Relaxed crystal structures

Fe3PdSb8 (P2/m), relaxed in r2SCAN:
{"group": "P2/m", "cell": {"a": 5.711, "b": 3.428, "c": 13.122, "beta": 89.89}, "sites": [["Fe", "1a", 0, 0, 0], ["Fe", "2n", 0.4996, 0.5, 0.7517], ["Pd", "1c", 0, 0, 0.5], ["Sb", "2m", 0.1994, 0, 0.6876], ["Sb", "2m", 0.2039, 0, 0.1791], ["Sb", "2n", 0.305, 0.5, 0.9282], ["Sb", "2n", 0.3199, 0.5, 0.4242]]}

Fe3NiAs8 (P2/m), relaxed in r2SCAN:
{"group": "P2/m", "cell": {"a": 5.187, "b": 3.019, "c": 11.913, "beta": 90.11}, "sites": [["Fe", "1a", 0, 0, 0], ["Fe", "2n", 0.4986, 0.5, 0.7479], ["Ni", "1c", 0, 0, 0.5], ["As", "2m", 0.1835, 0, 0.3148], ["As", "2m", 0.1866, 0, 0.8168], ["As", "2n", 0.3198, 0.5, 0.0691], ["As", "2n", 0.3214, 0.5, 0.5691]]}

Fe3PtSb8 (P2/m), relaxed in r2SCAN:
{"group": "P2/m", "cell": {"a": 5.6, "b": 3.559, "c": 13.079, "beta": 89.72}, "sites": [["Fe", "1a", 0, 0, 0], ["Fe", "2n", 0.4998, 0.5, 0.7509], ["Pt", "1c", 0, 0, 0.5], ["Sb", "2m", 0.2023, 0, 0.6863], ["Sb", "2m", 0.2065, 0, 0.1794], ["Sb", "2n", 0.3029, 0.5, 0.9282], ["Sb", "2n", 0.3137, 0.5, 0.4254]]}

FeRhSb4 (P-1), relaxed in r2SCAN:
{"group": "P-1", "cell": {"a": 6.571, "b": 6.674, "c": 6.687, "alpha": 62.6, "beta": 89.82, "gamma": 89.92}, "sites": [["Fe", "2i", 0.0008, 0.2514, 0.2372], ["Rh", "2i", 0.5, 0.275, 0.7221], ["Sb", "2i", 0.1372, 0.1563, 0.6388], ["Sb", "2i", 0.1378, 0.6446, 0.1608], ["Sb", "2i", 0.3566, 0.6633, 0.6666], ["Sb", "2i", 0.3601, 0.145, 0.1409]]}
